Relaxed structures: P63/mmc Zr2InN(0001) on P63/mmc ScAl3C3(0001)

2 cells of Zr2InN(0001) on 2 of ScAl3C3(0001), with [11-20] along [2-1-10]; the film is strained by +1.7% and +1.7% in the plane and −1.4% along its normal. The learned potential PET-MAD placed the film on the substrate, for up to three pairs of terminations. DFT then relaxed up to 6 Å on each side of the interface, with the rest of the substrate held and the rest of the film rigid, and the same atoms of each slab alone.

The interface (18 Al, 18 C, 4 In, 4 N, 6 Sc and 8 Zr atoms), relaxed in r2SCAN+rVV10:
58
Lattice="-1.6712 2.8947 0 -5.0137 -2.8947 0 0 0 51.84" pbc="T T F"
Sc -4.892 -2.822 6.551
C -1.578 1.018 7.595
C -3.434 -1.98 7.801
Al -3.439 1.872 8.2
Al -4.92 -0.909 8.446
Al -1.68 0.958 10.314
C -3.342 1.928 10.314
C -5.022 -0.971 10.409
Al -5.012 0.965 10.36
Al -5.014 -0.965 12.377
Al -1.671 -0.965 12.377
C -3.342 -1.93 13.086
C -1.671 0.965 13.086
Sc -3.342 0 14.542
Sc 0 0 14.542
C -5.014 -0.965 15.998
C -1.671 -0.965 15.998
Al -3.342 -1.93 16.706
Al -1.671 0.965 16.706
C -3.342 -1.93 18.714
Al -5.014 -0.965 18.714
Al -1.671 -0.965 18.714
C -1.671 0.965 18.714
Al -3.342 -1.93 20.722
Al -1.671 0.965 20.722
C -5.014 -0.965 21.431
C -1.671 -0.965 21.431
Sc -3.342 0 22.887
Sc 0 0 22.887
C -3.342 -1.93 24.343
C -1.671 0.965 24.343
Al -5.014 -0.965 25.052
Al -1.671 -0.965 25.052
Al -1.663 0.971 26.886
C -5.022 -0.968 27.073
C -1.648 -0.95 27.055
Al -3.332 -1.922 27.281
Al -5.175 -1.056 29.118
Al -1.479 -0.851 29.064
C -3.309 -1.908 29.599
C -1.714 0.943 29.913
Sc -3.407 -0.033 30.752
Zr -1.456 1.104 32.923
Zr -3.135 -1.797 33.286
N -4.855 -0.859 34.426
N -1.446 -0.82 34.36
Zr -4.842 -2.78 35.559
Zr -3.118 0.144 35.596
In -3.139 -1.797 38.028
In -1.467 1.098 38.028
Zr -4.809 -2.76 40.469
Zr -3.138 0.134 40.469
N -4.809 -0.83 41.708
N -1.467 -0.83 41.708
Zr -3.139 -1.796 42.909
Zr -1.468 1.099 42.909
In -4.801 -2.768 45.378
In -3.129 0.126 45.378

The strained slab of P63/mmc Zr2InN(0001) alone (4 In, 4 N and 8 Zr atoms), relaxed in r2SCAN+rVV10:
16
Lattice="-1.6712 2.8947 0 -5.0137 -2.8947 0 0 0 25.6" pbc="T T F"
Zr -3.09 -1.752 6.707
Zr -1.419 1.143 6.707
N -4.766 -0.789 7.931
N -1.424 -0.789 7.931
Zr -4.766 -2.718 9.12
Zr -3.094 0.177 9.12
In -3.097 -1.754 11.57
In -1.426 1.14 11.57
Zr -4.767 -2.718 14.011
Zr -3.096 0.177 14.011
N -4.767 -0.787 15.25
N -1.425 -0.787 15.25
Zr -3.097 -1.754 16.451
Zr -1.426 1.141 16.451
In -4.759 -2.726 18.92
In -3.088 0.169 18.92

The interface (18 Al, 18 C, 4 In, 4 N, 6 Sc and 8 Zr atoms), relaxed in r2SCAN+rVV10:
58
Lattice="-1.6712 2.8947 0 -5.0137 -2.8947 0 0 0 51.84" pbc="T T F"
Sc -4.892 -2.822 6.669
C -1.578 1.018 7.713
C -3.434 -1.98 7.918
Al -3.439 1.872 8.317
Al -4.92 -0.909 8.563
Al -1.68 0.958 10.432
C -3.342 1.928 10.432
C -5.022 -0.971 10.526
Al -5.012 0.965 10.478
Al -5.014 -0.965 12.495
Al -1.671 -0.965 12.495
C -3.342 -1.93 13.203
C -1.671 0.965 13.203
Sc -3.342 0 14.659
Sc 0 0 14.659
C -5.014 -0.965 16.115
C -1.671 -0.965 16.115
Al -3.342 -1.93 16.824
Al -1.671 0.965 16.824
C -3.342 -1.93 18.832
Al -5.014 -0.965 18.832
Al -1.671 -0.965 18.832
C -1.671 0.965 18.832
Al -3.342 -1.93 20.84
Al -1.671 0.965 20.84
C -5.014 -0.965 21.549
C -1.671 -0.965 21.549
Sc -3.342 0 23.005
Sc 0 0 23.005
C -3.342 -1.93 24.461
C -1.671 0.965 24.461
Al -5.014 -0.965 25.17
Al -1.671 -0.965 25.17
Al -1.663 0.97 26.967
C -5.029 -0.973 27.188
C -1.643 -0.948 27.188
Al -3.332 -1.924 27.422
Al -5.184 -1.063 29.209
Al -1.526 -0.881 29.204
C -3.31 -1.911 29.665
C -1.734 0.929 30.078
Sc -3.481 -0.08 30.942
In -1.296 1.184 32.574
In -3.298 -1.904 33.197
Zr -1.502 -0.867 35.321
Zr -4.881 -0.889 35.467
N -3.186 0.09 36.607
N -4.886 -2.821 36.658
Zr -3.199 -1.847 37.841
Zr -1.527 1.048 37.841
In -4.869 -0.881 40.279
In -1.527 -0.881 40.279
Zr -4.867 1.045 42.727
Zr -1.525 1.045 42.727
N -6.539 0.08 43.897
N -3.196 0.08 43.897
Zr -4.866 -0.884 45.169
Zr -3.194 2.01 45.169

The strained slab of P63/mmc Zr2InN(0001) alone (4 In, 4 N and 8 Zr atoms), relaxed in r2SCAN+rVV10:
16
Lattice="-1.6712 2.8947 0 -5.0137 -2.8947 0 0 0 25.6" pbc="T T F"
In -4.826 1.069 6.68
In -1.484 1.069 6.68
Zr -4.837 -0.863 9.147
Zr -1.495 -0.863 9.147
N -4.838 -2.793 10.388
N -3.166 0.102 10.388
Zr -3.161 -1.825 11.59
Zr -1.49 1.069 11.59
In -4.832 -0.86 14.028
In -1.49 -0.86 14.028
Zr -4.83 1.067 16.476
Zr -1.488 1.067 16.476
N -6.501 0.102 17.647
N -3.159 0.102 17.647
Zr -4.828 -0.863 18.919
Zr -3.157 2.032 18.919
